Relaxed point defects in Al2Si2O7 (P-1)

Each is one defect in a periodic cell, named by the atoms that it adds and removes. Nearby atoms may have rearranged, and its site needn't be the most stable one. Unless it was free, the lattice is the bulk crystal's, which may come from another functional.

F in place of one O atom (Al14FO48Si14, charge -1), loosely relaxed in r2SCAN:
77
Lattice="-5.3103 6.6124 4.492 -3.0632 -2.7798 8.7884 8.6379 1.1538 4.4075" pbc="T T T"
O -0.703 0.487 2.332
Si -1.524 1.812 2.684
O -3.236 4.178 3.267
O 2.093 1.38 3.503
O -0.646 2.787 3.567
Al 0.955 2.647 4.236
Al 1.647 -0.17 4.579
Al -2.554 5.25 4.619
O -1.663 -0.21 5.194
O 3.227 -0.366 5.289
O 5.437 1.058 5.299
O 0.556 1.11 5.354
O -0.986 4.974 5.355
O -3.723 6.478 5.4
O 1.631 3.666 5.615
O -3.297 3.758 5.637
Si 4.098 0.626 6.171
Si -0.816 0.687 6.198
Si -0.072 5.906 6.263
Si -5.003 5.965 6.309
O 3.164 1.858 6.599
O -1.728 1.956 6.589
O -0.975 7.11 6.812
Si 2.221 3.08 7.047
Si -2.658 3.179 7.047
O -2.369 -1.312 7.481
O 4.681 0.024 7.587
O -0.288 0.14 7.663
O 0.577 5.325 7.674
O -4.344 5.399 7.716
O 2.272 -1.075 7.947
O 0.911 2.623 7.949
O 5.726 2.595 7.894
O 3.1 4.051 7.947
O -1.774 4.16 7.933
O -3.941 2.696 7.974
Al -1.149 -1.275 8.723
Al -5.115 3.938 8.732
Al -0.241 3.863 8.71
Al 4.662 3.874 8.692
Al 5.359 1.041 8.973
Al 0.504 1.078 9.038
Al 1.234 6.373 9.032
Al -4.182 1.158 9.187
F -2.484 -0.403 9.633
O -0.758 2.312 9.708
O 2.087 0.99 9.787
O 4.294 2.339 9.787
O -5.543 2.407 9.768
O 2.787 6.137 9.793
O 4.59 -0.463 9.905
O -0.068 -0.426 9.981
O 0.48 4.9 10.054
O -4.431 4.988 10.084
Si -2.204 1.958 10.588
Si 2.987 1.912 10.71
O 2.064 3.157 11.125
O -2.763 3.364 11.236
Si 5.211 -1.117 11.278
Si 0.393 -0.983 11.435
Si 1.09 4.37 11.5
Si -3.872 4.486 11.564
O -1.459 1.335 12.012
O 3.624 1.327 12.125
O 3.948 -1.453 12.294
O 1.276 0.002 12.313
O -0.236 3.906 12.369
O -5.185 3.991 12.414
O 1.952 5.354 12.408
Al -1.439 5.157 13.047
Al 2.849 -0.145 13.05
Al -0.682 2.338 13.361
O 0.926 2.04 14.053
O -1.851 3.606 14.122
O 3.559 0.834 14.448
Si 1.753 3.039 14.989
O 0.652 4.147 15.359

F in place of one O atom (Al14FO48Si14, charge +1), loosely relaxed in r2SCAN:
77
Lattice="-5.3103 6.6124 4.492 -3.0632 -2.7798 8.7884 8.6379 1.1538 4.4075" pbc="T T T"
O -0.546 0.654 2.305
Si -1.505 1.882 2.581
O -0.453 3.011 3.277
O -3.167 4.18 3.284
O 2.091 1.324 3.515
Al 1.064 2.566 4.357
Al 1.667 -0.231 4.582
Al -2.552 5.24 4.676
O -1.671 -0.365 5.324
O 3.237 -0.369 5.305
O 0.493 1.09 5.294
O 5.432 1.07 5.328
O -0.946 4.972 5.337
O -3.666 6.498 5.448
O 1.658 3.664 5.66
O -3.273 3.759 5.657
Si 4.104 0.61 6.201
Si -0.831 0.651 6.204
Si -0.06 5.955 6.234
Si -4.975 6.004 6.313
O -1.747 1.916 6.562
O 3.192 1.862 6.629
Si -2.67 3.135 7.065
Si 2.267 3.092 7.085
O 4.699 0.034 7.627
O -0.246 0.098 7.637
O -4.374 5.398 7.722
O 0.522 5.38 7.67
O -2.6 -1.167 7.916
O 0.921 2.628 7.927
O -4.017 2.671 7.897
O 5.919 2.659 8.003
O -1.791 4.069 8
O 3.125 4.08 7.982
Al -1.04 -1.346 8.661
Al -5.13 3.939 8.696
Al -0.189 3.935 8.651
Al 4.696 3.881 8.711
Al -4.437 1.15 8.905
Al 5.4 1.018 9.003
Al 0.5 1.071 8.986
Al 1.226 6.396 9.043
O 2.071 0.855 9.689
O -2.857 0.976 9.663
O 4.268 2.304 9.717
O -5.542 2.399 9.738
F -0.52 2.39 9.718
O 2.783 6.221 9.799
O 4.638 -0.447 9.968
O -0.292 -0.346 10
O 0.484 4.921 10.03
O -4.372 4.912 10.069
Si 2.927 1.852 10.58
O 1.996 3.088 11.005
Si -2.66 1.461 11.149
O -3.18 2.936 11.347
Si 0.332 -0.969 11.396
Si 5.216 -1.02 11.403
Si 1.078 4.327 11.455
Si -3.899 4.363 11.548
O 3.501 1.261 12.009
O -1.353 1.27 12.097
O 3.878 -1.478 12.261
O 1.182 0.011 12.312
O -0.249 3.873 12.332
O -2.935 5.331 12.346
O -5.247 4.011 12.413
O 1.944 5.3 12.363
Al 2.761 -0.202 13.008
Al -1.369 5.154 13.091
Al -0.642 2.36 13.408
O 0.91 2.136 14.164
O -1.789 3.611 14.155
O 3.484 0.822 14.369
Si 1.779 3.125 15.055
O -4.054 4.418 15.428
O 0.86 4.363 15.498

F in place of one O atom (Al14FO48Si14, atomic moments summing to 0.5 μB), loosely relaxed in r2SCAN:
77
Lattice="-5.3103 6.6124 4.492 -3.0632 -2.7798 8.7884 8.6379 1.1538 4.4075" pbc="T T T"
O -0.593 0.57 2.168
Si -1.515 1.8 2.595
O -3.215 4.151 3.261
O 2.073 1.345 3.508
O -0.554 2.766 3.463
Al 0.992 2.591 4.33
Al 1.654 -0.195 4.559
Al -2.468 5.182 4.593
O 3.217 -0.386 5.301
O -1.679 -0.346 5.308
O 5.422 1.033 5.311
O 0.523 1.082 5.333
O -0.925 4.953 5.387
O -3.62 6.438 5.372
O -3.229 3.716 5.627
O 1.658 3.646 5.661
Si -0.815 0.639 6.204
Si 4.098 0.585 6.195
Si -4.94 5.963 6.245
Si -0.06 5.951 6.272
O 3.192 1.835 6.625
O -1.743 1.88 6.607
O -0.991 7.183 6.706
Si -2.658 3.12 7.064
Si 2.259 3.06 7.071
O 4.696 0.009 7.621
O -0.234 0.066 7.634
O -4.344 5.407 7.681
O 0.547 5.364 7.689
O -2.558 -1.182 7.916
O 2.324 -1.134 7.931
O 0.919 2.598 7.918
O 5.831 2.564 7.941
O -4.011 2.683 7.908
O 3.115 4.034 7.983
O -1.767 4.061 7.981
Al -0.976 -1.4 8.628
Al -0.187 3.898 8.674
Al 4.694 3.85 8.69
Al -5.126 3.96 8.686
Al 0.506 1.044 8.99
Al 5.387 1.018 8.994
Al -4.441 1.149 8.965
Al 1.247 6.376 9.051
O 2.063 0.885 9.739
O 4.268 2.304 9.746
O -5.58 2.419 9.72
F -0.478 2.366 9.727
O 2.83 6.144 9.746
O -2.921 1.023 9.796
O -0.26 -0.388 9.981
O 4.632 -0.435 9.981
O 0.486 4.906 10.045
O -4.443 5.001 10.049
Si 2.932 1.871 10.621
O -2.73 3.363 11.029
O 2.012 3.107 11.063
Si -2.902 1.734 11.249
Si 0.323 -0.967 11.407
Si 5.222 -1.012 11.411
Si 1.074 4.343 11.483
Si -3.804 4.476 11.486
O 3.512 1.264 12.041
O -1.534 1.341 12.139
O 3.893 -1.471 12.282
O 1.174 0.019 12.32
O 1.954 5.349 12.344
O -0.235 3.903 12.382
O -5.127 3.97 12.36
Al 2.755 -0.203 13.028
Al -1.396 5.169 13.102
Al -0.696 2.355 13.4
O 0.869 2.142 14.152
O -1.818 3.634 14.164
O 3.453 0.799 14.398
Si 1.752 3.118 15.038
O 0.851 4.366 15.491
